Relaxed structures: Pbcn Mo2C(111) on Pnma NiSi(011)

2 cells of Mo2C(111) on 3 of NiSi(011), with [01-1] along [11-1]; the film is strained by +3.5% and −2.1% in the plane and −0.6% along its normal. The learned potential PET-MAD placed the film on the substrate, for up to three pairs of terminations. DFT then relaxed up to 6 Å on each side of the interface, with the rest of the substrate held and the rest of the film rigid, and the same atoms of each slab alone.

The strained slab of Pbcn Mo2C(111) alone (32 C and 64 Mo atoms), relaxed in r2SCAN+rVV10:
96
Lattice="5.109 6.486 0 -10.218 6.486 0 0 0 24" pbc="T T F"
C -6.493 5.27 6.517
C 1.17 5.27 6.517
C -2.527 5.396 6.617
Mo -4.459 5.987 6.573
Mo 3.204 5.987 6.573
C -5.081 11.882 6.618
Mo -7.144 7.261 6.734
Mo 0.519 7.261 6.734
Mo 1.758 3.354 7.089
Mo -0.797 9.84 7.089
C -3.901 2.633 7.217
C -6.456 9.119 7.217
C -0.21 2.646 7.309
Mo -0.739 4.676 7.263
C -2.765 9.132 7.309
Mo -3.294 11.162 7.263
Mo 0.539 0.706 7.628
Mo -2.016 7.192 7.628
Mo -2.089 1.807 7.833
Mo -4.643 8.293 7.833
Mo -3.465 4.358 8.344
Mo -6.019 10.844 8.344
Mo -5.973 5.64 8.692
Mo 1.691 5.64 8.692
Mo -7.268 8.215 9.15
Mo 0.396 8.215 9.15
Mo 0.337 2.979 9.427
Mo -2.218 9.465 9.427
C -5.393 7.501 9.64
C 2.271 7.501 9.64
C -9.264 7.483 9.651
C -1.601 7.483 9.651
Mo -8.645 5.487 9.847
Mo -0.982 5.488 9.848
Mo -3.532 6.774 10.229
Mo 4.131 6.774 10.229
C -6.748 4.788 10.436
C -2.919 4.789 10.374
C 0.916 4.788 10.436
C -5.473 11.275 10.374
Mo -2.272 2.811 10.629
Mo -4.826 9.297 10.629
Mo -4.854 4.054 10.933
Mo 2.81 4.055 10.933
Mo -6.208 6.606 11.403
Mo 1.455 6.606 11.403
Mo -8.711 7.844 11.676
Mo -1.047 7.844 11.676
Mo 0.146 3.93 12.165
Mo -2.409 10.416 12.165
Mo -2.436 5.138 12.416
Mo -4.99 11.624 12.416
C -1.802 3.167 12.652
C 2.019 3.163 12.669
C -0.536 9.649 12.669
C -4.357 9.653 12.652
Mo -1.219 1.176 12.846
Mo -3.773 7.662 12.846
Mo -3.737 2.485 13.241
Mo -6.292 8.971 13.241
C -9.529 6.971 13.364
C -5.693 6.97 13.426
C -1.866 6.971 13.364
C 1.97 6.97 13.426
Mo -5.088 4.974 13.671
Mo 2.575 4.974 13.671
Mo -7.654 6.206 13.883
Mo 0.009 6.206 13.883
Mo 1.216 2.266 14.4
Mo -1.339 8.752 14.4
Mo -1.295 3.505 14.655
Mo -3.849 9.991 14.655
Mo -2.666 6.121 15.129
Mo -5.22 12.607 15.129
Mo -5.338 7.345 15.468
Mo 2.325 7.345 15.468
C -4.636 5.348 15.734
C -0.782 5.341 15.655
C 3.027 5.348 15.734
C -3.336 11.827 15.655
Mo -4.027 3.309 15.912
Mo -6.581 9.795 15.912
Mo -6.554 4.556 16.047
Mo 1.11 4.556 16.047
Mo -7.838 7.209 16.423
Mo -0.175 7.209 16.423
C -2.165 2.577 16.558
C 1.727 2.656 16.587
C -4.72 9.063 16.558
C -0.827 9.142 16.587
Mo -0.249 1.829 16.708
Mo -2.804 8.315 16.708
Mo -1.775 4.473 17.167
Mo -4.33 10.959 17.167
Mo -3.758 5.93 17.466
Mo 3.905 5.93 17.466
